Relaxed surfaces of SrVTeO6 (P312)

Miller indices refer to the conventional cell with roughly a = 5.2 Å, c = 5.5 Å. A slab's termination, or an adsorbate's site, needn't be the most stable one. Unless it was free, the lattice is the bulk crystal's, which may come from another functional.

A (10-10) slab (36 O, 6 Sr, 6 Te and 6 V atoms, net moment 0.6 μB), relaxed in r2SCAN with the first 18 atoms held:
54
Lattice="7.4348 0 0 -0.2592 7.4377 0 0 0 27.3234" pbc="T T F"
Sr 0.024 0.002 12.175
O 2.557 0.337 12.17
O 1.074 3.387 12.173
Sr 3.611 3.721 12.175
O 6.145 4.056 12.17
O 4.661 7.106 12.173
V 3.748 0.006 13.667
V -0.099 3.725 13.667
O 7.012 1.825 13.908
O 4.061 1.894 13.91
O 3.165 5.544 13.908
O 0.214 5.613 13.91
O 2.274 0.031 14.912
O 1.378 3.688 14.908
O 5.862 3.75 14.912
O 4.966 7.407 14.908
Te 5.541 1.86 15.153
Te 1.694 5.579 15.153
O 6.358 1.799 7.673
O 2.513 5.518 7.673
O 3.853 2.484 7.919
O 0.008 6.204 7.919
Sr 1.3 1.704 8.155
Sr 4.89 5.425 8.155
V 5.161 2.012 8.805
V 1.316 5.731 8.805
O 4.972 0.126 9.176
O 1.125 3.845 9.175
O 5.696 3.708 9.531
O 1.85 7.428 9.531
O 7.21 1.844 10.412
O 3.362 5.563 10.412
O 4.008 1.853 10.577
Te 7.29 3.702 10.646
O 0.161 5.571 10.576
Te 3.443 7.421 10.647
O 6.732 1.529 16.615
Sr 1.811 1.85 16.588
O 4.363 2.157 16.649
O 2.882 5.247 16.647
Sr 5.437 5.598 16.602
O 0.529 5.893 16.639
V 5.542 1.815 18.175
V 1.74 5.532 18.19
O 2.284 0.058 18.331
O 1.321 3.64 18.333
O 5.871 3.825 18.33
O 4.9 7.358 18.38
O 6.958 1.775 19.234
O 3.106 5.458 19.223
O 0.294 5.691 19.223
O 4.05 1.974 19.273
Te 3.696 0.089 19.591
Te 7.29 3.747 19.554

A (2-1-12) slab (72 O, 12 Sr, 12 Te and 12 V atoms), relaxed in r2SCAN:
108
Lattice="8.9551 0 0 0 14.8801 0 0 0 25.3527" pbc="T T F"
O 0.07 6.739 7.468
O 0.07 14.179 7.467
O 2.734 1.543 7.864
O 6.336 1.467 7.861
O 6.336 8.907 7.863
O 2.734 8.983 7.863
O 6.494 6.06 8.005
O 6.495 13.5 8.005
Sr 8.872 4.074 8.139
O 2.612 6.167 8.09
Sr 8.872 11.515 8.139
O 2.612 13.607 8.09
V 7.417 0.303 8.233
V 7.417 7.743 8.233
Te 1.458 0.326 8.294
Te 1.458 7.766 8.293
O 0.014 1.562 8.516
O 0.014 9.002 8.516
O 4.489 4.526 9.516
O 4.489 11.966 9.516
Sr 4.533 1.999 9.743
Sr 4.532 9.439 9.743
O 1.621 4.286 9.799
V 3.064 5.73 9.775
Te 6.024 5.715 9.831
O 1.621 11.725 9.799
V 3.064 13.17 9.774
Te 6.024 13.155 9.831
O 7.23 4.221 9.852
O 7.231 11.661 9.853
O 7.227 7.273 10.033
O 7.227 14.714 10.032
O 4.502 6.918 10.123
O 1.639 7.303 10.081
O 4.502 14.358 10.123
O 1.639 14.742 10.081
O 8.912 2.804 11.497
O 8.912 10.244 11.498
O 2.725 2.544 11.652
Te 1.452 4.031 11.685
O 2.773 5.443 11.658
O 6.2 5.379 11.75
O 2.725 9.984 11.652
Te 1.452 11.471 11.685
O 6.199 12.819 11.75
O 2.773 12.883 11.658
O 6.213 2.457 11.761
V 7.418 3.921 11.836
O 6.213 9.898 11.761
V 7.418 11.362 11.836
Sr 8.903 0.262 11.876
Sr 8.904 7.702 11.876
O 8.952 5.203 12.061
O 8.952 12.643 12.061
O 4.474 0.986 13.291
O 4.474 8.426 13.291
V 2.941 2.268 13.516
Sr 4.426 5.927 13.477
V 2.941 9.708 13.516
Sr 4.426 13.367 13.477
O 1.722 0.81 13.603
O 1.735 3.732 13.592
O 1.722 8.25 13.603
O 1.736 11.172 13.592
O 7.251 0.747 13.695
Te 5.929 2.158 13.667
O 7.202 3.646 13.701
O 7.251 8.187 13.695
Te 5.929 9.598 13.667
O 7.202 11.086 13.701
O 4.434 3.386 13.855
O 4.435 10.826 13.855
O 0.024 6.712 15.229
O 0.024 14.152 15.229
O 6.117 6.327 15.271
O 2.75 6.356 15.32
O 2.749 13.796 15.32
O 6.116 13.768 15.271
Te 1.546 0.474 15.521
O 2.753 1.968 15.5
Te 1.546 7.914 15.521
O 2.753 9.409 15.5
V 7.542 0.46 15.578
O 6.099 1.904 15.553
Sr 0.054 4.19 15.61
V 7.542 7.9 15.578
O 6.099 9.344 15.553
Sr 0.055 11.63 15.61
O 0.012 1.664 15.837
O 0.011 9.104 15.837
O 4.492 4.627 16.837
O 4.492 12.067 16.836
V 2.939 5.886 17.119
Te 5.936 5.864 17.059
V 2.94 13.326 17.12
Te 5.936 13.304 17.059
Sr 4.394 2.114 17.214
Sr 4.394 9.555 17.213
O 7.09 0.022 17.263
O 2.017 0.13 17.348
O 7.09 7.462 17.263
O 2.016 7.569 17.348
O 7.211 4.647 17.49
O 1.858 4.722 17.49
O 7.212 12.086 17.489
O 1.859 12.162 17.491
O 4.547 6.891 17.885
O 4.548 14.331 17.885

A (11-21) slab (36 O, 6 Sr, 6 Te and 6 V atoms), relaxed in r2SCAN with the first 25 atoms held:
54
Lattice="7.4348 0 0 -2.0416 7.149 0 0 0 29.3938" pbc="T T F"
O 0.752 1.604 12.351
O -0.427 5.931 12.392
O 4.057 5.982 12.356
Sr 5.653 1.346 12.564
O 2.256 3.907 12.735
O 3.115 1.084 12.771
O 5.206 3.853 12.777
V 1.943 2.282 13.726
Te 3.735 4.658 13.726
O 3.42 3.029 14.718
O 0.469 3.08 14.682
O 2.557 5.851 14.676
Sr 0.024 5.592 14.889
O 1.618 0.95 15.102
O 6.103 1.005 15.061
O 4.921 5.33 15.096
Te 0.148 1.756 16.052
V 3.748 6.528 16.052
O 7.267 0.127 17.043
O 4.316 0.178 17.007
O 6.404 2.949 17.001
Sr 3.871 2.69 17.214
O 1.333 2.428 17.422
O 3.424 5.197 17.428
O 0.474 5.252 17.386
O 2.044 0.341 7.775
O -0.834 2.956 7.959
O 2.598 7.008 8.038
O 3.818 2.504 8.175
Sr 7.026 0.477 8.305
V 3.367 0.722 8.662
Te 5.289 3.146 9.212
O 4.259 4.585 9.877
O 5.353 1.569 10.15
O 2.213 1.821 10.097
Sr 1.714 4.241 10.299
O 1.18 6.696 10.256
O -0.855 4.023 10.458
O -1.647 6.852 10.453
Te 1.943 0.459 11.365
V 5.568 5.238 11.411
V 0.186 3.674 18.396
Te 1.973 5.993 18.398
O 2.901 0.077 19.337
O 1.642 4.342 19.336
O 6.171 4.365 19.374
Sr -1.65 6.901 19.383
O -0.146 2.172 19.76
O 3.227 6.577 19.758
O 4.301 2.393 19.997
V 4.217 0.65 20.782
Te 5.956 2.964 20.818
O 5.68 1.123 21.667
O 3.175 0.262 21.914

A (10-11) slab (24 O, 4 Sr, 4 Te and 4 V atoms, net moment 0.1 μB), relaxed in r2SCAN with the first 14 atoms held:
36
Lattice="5.1589 0 0 -2.5687 6.9769 0 0 0 27.8642" pbc="T T F"
Te 2.585 1.095 11.644
O -0.985 6.441 11.909
Sr 0.011 4.103 12.218
O 1.011 1.771 12.526
V 0.005 0.132 12.795
O 2.017 5.322 13.238
O 3.586 1.121 13.297
O 0.584 0.011 14.632
O -0.989 4.211 14.568
Te 2.596 5.198 15.078
O 1.595 3.567 15.343
Sr 2.59 1.229 15.652
O 1.021 5.875 15.96
V 0.016 4.235 16.229
O 1.816 2.52 7.676
O 0.42 6.062 8.071
Te 0.048 4.246 8.172
O 4.151 2.065 8.687
Sr -2.49 6.874 8.789
O 3.43 4.496 8.929
V 2.653 2.729 9.067
O 0.98 3.907 9.781
O 1.881 1.142 9.902
O 4.191 0.027 11.221
O 3.233 2.8 11.238
O -0.603 2.491 16.711
O -1.566 5.244 16.732
O 1.526 1.311 17.909
O 0.558 4.15 18.099
Te -0.052 2.357 18.573
O 4.184 0.664 18.754
Sr 2.687 5.362 19.019
O 3.527 2.967 19.446
V 2.454 1.208 19.479
O 1.053 2.301 20.124
O -0.457 6.733 20.155

A (20-21) slab (72 O, 12 Sr, 12 Te and 12 V atoms, net moment 1 μB), relaxed in r2SCAN with the first 42 atoms held:
108
Lattice="10.3348 0 0 -2.5645 11.5902 0 0 0 28.2462" pbc="T T F"
O 3.183 4.904 11.827
O 8.35 4.904 11.827
Te 2.594 0.393 12.099
Te 7.761 0.393 12.099
O -1.551 10.887 12.292
O 3.616 10.887 12.292
Sr 0.018 3.434 12.444
Sr 5.185 3.434 12.444
O -0.979 7.571 12.596
O 4.188 7.571 12.596
V 2.612 6.476 12.79
V 7.779 6.476 12.79
O 2.018 1.965 13.053
O 7.186 1.965 13.053
O 1.02 5.567 13.432
O 6.187 5.567 13.432
O 1.607 7.951 13.523
O 6.774 7.951 13.523
O 0.613 11.558 13.891
O 5.781 11.558 13.891
Te 0.024 7.046 14.162
Te 5.191 7.046 14.162
O 3.611 5.95 14.355
O 8.778 5.95 14.355
Sr 2.616 10.088 14.508
Sr 7.783 10.088 14.508
O 4.183 2.634 14.659
O 9.35 2.634 14.659
V 2.606 1.539 14.854
V 7.774 1.539 14.854
O -0.552 8.618 15.117
O 4.616 8.618 15.117
O 1.015 0.631 15.495
O 6.182 0.631 15.495
O 1.602 3.014 15.587
O 6.769 3.014 15.587
O 0.608 6.621 15.955
O 5.775 6.621 15.955
Te 0.018 2.11 16.226
Te 5.186 2.11 16.226
O 3.606 1.014 16.419
O 8.773 1.014 16.419
O 0.546 3.521 7.622
O 5.712 3.523 7.623
O 1.639 5.876 8.511
O 6.804 5.876 8.512
Sr 2.535 1.925 8.674
Sr 7.705 1.924 8.674
V 0.232 4.647 8.762
V 5.4 4.646 8.766
O 4.555 0.527 9.013
O 9.723 0.526 9.013
O 3.69 3.911 9.298
O 8.856 3.911 9.298
O -0.847 6.283 9.388
O 4.321 6.281 9.389
O -1.97 9.933 9.787
O 3.197 9.933 9.787
Te 2.73 5.432 10.008
Te 7.899 5.432 10.008
O 1.176 4.154 10.235
O 6.343 4.153 10.236
V 2.587 11.354 10.383
V 7.755 11.354 10.384
O 1.558 0.909 10.512
O 6.726 0.908 10.511
Sr -0.083 8.484 10.503
Sr 5.083 8.484 10.502
O 2.094 6.963 11.004
O 7.26 6.962 11.004
O 1.021 10.544 11.218
O 6.188 10.543 11.218
O 4.117 1.358 11.539
O 9.285 1.358 11.54
Sr 2.64 5.096 16.547
Sr 7.75 5.107 16.575
O 1.529 9.41 16.624
O 6.696 9.412 16.624
V -0.084 8.175 16.939
V 5.081 8.183 16.939
O 4.603 3.645 17.183
O -0.552 3.658 17.226
O 3.535 7.345 17.615
O 8.702 7.339 17.615
O -1.018 9.721 17.574
O 4.153 9.726 17.579
O 0.624 1.649 17.996
O 5.807 1.64 18.003
Te 2.479 8.924 18.143
Te 7.647 8.92 18.141
O 0.955 7.747 18.39
O 6.122 7.745 18.386
Sr 2.648 0.205 18.503
Sr 7.826 0.206 18.52
O 1.737 4.248 18.794
O 6.912 4.252 18.844
V 5.28 3.2 19.048
V 0.088 3.266 19.043
O 2.057 10.177 19.395
O 7.224 10.176 19.392
O 8.81 2.225 19.62
O -0.808 4.599 19.617
O 3.567 2.171 19.667
O 4.323 4.566 19.681
O 0.957 2.559 20.418
Te 7.791 3.616 20.414
Te 2.677 3.665 20.364
O 6.242 2.463 20.5

A (20-21) slab (72 O, 12 Sr, 12 Te and 12 V atoms), relaxed in r2SCAN with the first 42 atoms held:
108
Lattice="10.3348 0 0 -2.5645 11.5902 0 0 0 28.2462" pbc="T T F"
O 3.183 4.904 11.827
O 8.35 4.904 11.827
Te 2.594 0.393 12.099
Te 7.761 0.393 12.099
O -1.551 10.887 12.292
O 3.616 10.887 12.292
Sr 0.018 3.434 12.444
Sr 5.185 3.434 12.444
O -0.979 7.571 12.596
O 4.188 7.571 12.596
V 2.612 6.476 12.79
V 7.779 6.476 12.79
O 2.018 1.965 13.053
O 7.186 1.965 13.053
O 1.02 5.567 13.432
O 6.187 5.567 13.432
O 1.607 7.951 13.523
O 6.774 7.951 13.523
O 0.613 11.558 13.891
O 5.781 11.558 13.891
Te 0.024 7.046 14.162
Te 5.191 7.046 14.162
O 3.611 5.95 14.355
O 8.778 5.95 14.355
Sr 2.616 10.088 14.508
Sr 7.783 10.088 14.508
O 4.183 2.634 14.659
O 9.35 2.634 14.659
V 2.606 1.539 14.854
V 7.774 1.539 14.854
O -0.552 8.618 15.117
O 4.616 8.618 15.117
O 1.015 0.631 15.495
O 6.182 0.631 15.495
O 1.602 3.014 15.587
O 6.769 3.014 15.587
O 0.608 6.621 15.955
O 5.775 6.621 15.955
Te 0.018 2.11 16.226
Te 5.186 2.11 16.226
O 3.606 1.014 16.419
O 8.773 1.014 16.419
O 0.528 3.518 7.592
O 5.73 3.536 7.643
O 1.669 5.89 8.497
O 6.782 5.862 8.53
Sr 2.445 1.948 8.657
Sr 7.806 1.901 8.702
V 0.23 4.675 8.715
V 5.403 4.613 8.815
O 4.499 0.545 9.022
O 9.788 0.503 9.002
O 3.718 3.897 9.29
O 8.845 3.921 9.323
O -0.86 6.311 9.375
O 4.34 6.255 9.408
O -1.948 9.905 9.808
O 3.169 9.952 9.77
Te 2.722 5.425 10.008
Te 7.912 5.441 10.008
O 1.184 4.161 10.214
O 6.342 4.131 10.254
V 7.773 11.323 10.395
V 2.571 11.38 10.373
O 1.562 0.902 10.519
O 6.722 0.91 10.502
Sr -0.035 8.474 10.502
Sr 5.032 8.497 10.511
O 2.104 6.969 11.006
O 7.244 6.951 11.01
O 1.018 10.548 11.225
O 6.193 10.54 11.213
O 9.273 1.362 11.517
O 4.124 1.357 11.554
Sr 2.633 5.086 16.54
Sr 7.742 5.054 16.548
O 1.491 9.483 16.601
V -0.19 8.021 16.959
O 6.658 9.25 16.958
V 5.217 8.034 17.071
O -0.567 3.666 17.207
O 4.611 3.667 17.163
O -1.525 7.172 17.395
O 3.392 7.35 17.478
O -1.022 9.648 17.659
O 4.21 9.627 17.728
O 5.763 1.65 18.007
O 0.662 1.704 17.986
Te 2.46 8.907 18.048
O 0.918 7.719 18.347
O 5.828 7.335 18.394
Sr 2.648 0.19 18.477
Sr 7.741 0.247 18.513
Te 7.709 9.114 18.587
O 1.716 4.282 18.799
O 6.888 4.269 18.817
V 5.251 3.238 19.038
V 0.068 3.288 19.032
O 7.264 10.745 19.272
O 2.039 10.055 19.396
O 8.792 2.259 19.598
O -0.834 4.635 19.579
O 3.537 2.191 19.651
O 4.297 4.59 19.672
O 0.923 2.597 20.426
Te 7.774 3.649 20.389
Te 2.646 3.677 20.363
O 6.222 2.497 20.484

A (10-12) slab (60 O, 10 Sr, 10 Te and 10 V atoms), relaxed in r2SCAN with the first 30 atoms held:
90
Lattice="10.4112 0 0 -0.0222 10.3348 0 0 0 26.4503" pbc="T T F"
O 1.524 3.586 11.41
O 1.513 8.754 11.41
V 10.316 2.578 11.698
V 10.305 7.745 11.698
O 8.481 2.003 11.858
O 8.47 7.17 11.858
O 3.015 0.581 12.295
O 3.004 5.748 12.295
Te 1.185 0.001 12.462
Te 1.174 5.169 12.462
O 9.963 4.169 12.754
O 9.952 9.336 12.754
O 4.502 3.586 13.188
Sr 7.659 5.166 13.229
O 4.491 8.754 13.188
Sr 7.648 10.333 13.229
O 0.415 1.58 13.269
O 0.404 6.747 13.269
O 5.364 1.002 13.707
O 5.353 6.17 13.707
V 3.734 5.161 13.996
V 3.722 10.329 13.996
O 1.899 4.586 14.156
O 1.888 9.753 14.156
O 6.844 3.164 14.592
O 6.833 8.331 14.592
Te 5.014 2.585 14.759
Te 5.003 7.752 14.759
O 3.392 1.585 15.051
O 3.381 6.752 15.051
O 6.256 0.653 7.515
O 6.244 5.82 7.515
Te 3.617 0.163 7.786
Te 3.606 5.33 7.786
O 2.032 4.46 8.156
O 2.021 9.627 8.156
O 3.257 1.769 8.576
O 7.423 3.716 8.566
O 3.246 6.936 8.576
O 7.412 8.883 8.566
Sr 10.32 5.123 8.848
Sr 10.309 10.291 8.848
V 6.535 0.094 8.983
V 6.524 5.261 8.983
O 8.221 1.074 9.207
O 8.21 6.241 9.207
O 4.755 4.658 9.259
O 4.744 9.826 9.259
O 9.607 3.158 10.036
O 9.596 8.325 10.036
O 6.086 1.635 10.204
Te 7.709 2.652 10.186
O 6.075 6.802 10.204
Te 7.698 7.819 10.186
Sr 3.873 2.706 10.711
Sr 3.862 7.874 10.711
O 0.69 1.007 10.903
O 0.679 6.174 10.903
O 6.983 4.158 11.029
O 6.972 9.325 11.029
Sr 0.983 2.635 15.362
Sr 0.972 7.802 15.362
O 8.333 1.066 15.559
O 4.242 4.158 15.578
O 8.322 6.234 15.558
O 4.231 9.326 15.578
O 9.145 3.646 16.104
O 9.134 8.813 16.104
V 7.579 2.606 16.358
V 7.568 7.773 16.358
O 5.701 2.045 16.509
O 5.69 7.213 16.509
O 0.305 0.678 16.734
O 0.294 5.845 16.734
Te 8.81 0.062 17.175
Te 8.799 5.229 17.175
O 7.154 4.26 17.427
O 7.143 9.427 17.427
O 1.825 3.624 17.486
O 1.814 8.791 17.486
Sr 4.706 0.084 17.612
Sr 4.695 5.251 17.612
O 8.031 1.648 17.92
O 8.02 6.815 17.92
V 1.135 4.984 18.083
V 1.124 10.151 18.083
O 2.401 0.673 18.735
O 9.818 4.693 18.743
O 2.39 5.84 18.735
O 9.807 9.861 18.743

A (31-41) slab (60 O, 10 Sr, 10 Te and 10 V atoms), relaxed in r2SCAN with the first 33 atoms held:
90
Lattice="7.4348 0 0 -2.3008 13.7629 0 0 0 27.8402" pbc="T T F"
V 5.53 3.7 11.707
O 0.21 7.646 11.668
O 3.16 7.586 11.685
O 2.256 2.048 12.532
Te -0.112 5.937 12.51
O 5.206 1.982 12.552
O 2.298 10.256 12.599
Sr -0.236 9.94 12.712
O 4.661 9.624 12.819
V 1.943 0.183 12.915
O -0.427 4.069 12.893
O 4.057 4.129 12.876
Te 3.735 2.42 13.718
O 3.802 12.293 13.739
O 6.145 6.739 13.807
O -0.682 12.228 13.76
Sr 3.611 6.423 13.92
O 1.074 6.107 14.027
O 0.469 0.612 14.084
O 3.42 0.552 14.101
V 3.489 10.429 14.123
O 0.214 8.776 14.947
Te 5.282 12.665 14.926
O 2.557 3.222 15.015
O 3.165 8.711 14.968
Sr 0.024 2.906 15.128
O 4.921 2.59 15.235
V -0.099 6.911 15.331
O 4.966 10.797 15.309
O 2.015 10.857 15.292
Te 1.694 9.148 16.134
O -0.423 5.194 16.176
O 4.061 5.259 16.155
O 3.597 1.453 7.229
O -1.566 10.133 7.853
O 3.293 10.692 7.924
O 6.066 4.751 8.201
Sr 0.796 10.087 8.376
V 3.435 0.545 8.547
O 0.614 12.561 8.651
Te 5.703 3.059 8.769
V 4.657 10.733 8.817
O 0.339 7.392 9.027
O 5.195 12.597 8.984
O 2.753 6.397 9.304
Sr 5.267 6.756 9.334
O 4.762 0.831 9.518
O 1.916 0.967 9.451
O 4.697 9.056 9.87
O 4.381 3.586 10.104
O 1.92 9.051 10.145
Te -0.756 12.842 10.118
V 1.55 7.167 10.151
O 6.795 3.014 10.372
Sr 1.881 3.315 10.462
O -0.611 11.038 10.494
O 3.704 11.155 10.593
O 1.23 5.478 11.22
Te 3.44 9.405 11.276
O 5.765 5.558 11.426
O 0.625 13.217 11.543
Sr 3.204 13.35 11.531
O -1.767 13.643 11.515
O 4.129 13.446 16.257
Sr 1.598 13.149 16.357
V 3.859 3.64 16.478
O 1.437 7.278 16.475
O -0.959 12.824 16.461
O 6.04 7.305 16.741
O 0.55 1.741 17.347
Sr 5.602 9.628 17.344
O 3.46 1.627 17.385
O 0.692 9.929 17.548
O 5.286 3.734 17.63
O 2.375 3.891 17.605
O 3.071 9.128 17.605
Te 5.919 5.606 17.726
V -2.078 13.665 17.801
Te 2.062 2.14 18.479
Sr 2.137 6.269 18.548
O 5.035 11.77 18.511
O 1.597 0.079 18.827
O 6.205 0.15 18.81
O 4.53 6.207 18.753
O -0.137 5.542 18.904
O 2.067 11.782 18.899
V 2.156 9.804 19.002
O 1.396 8.609 19.775
Te 3.71 12.166 19.8
O 3.554 10.132 20.029
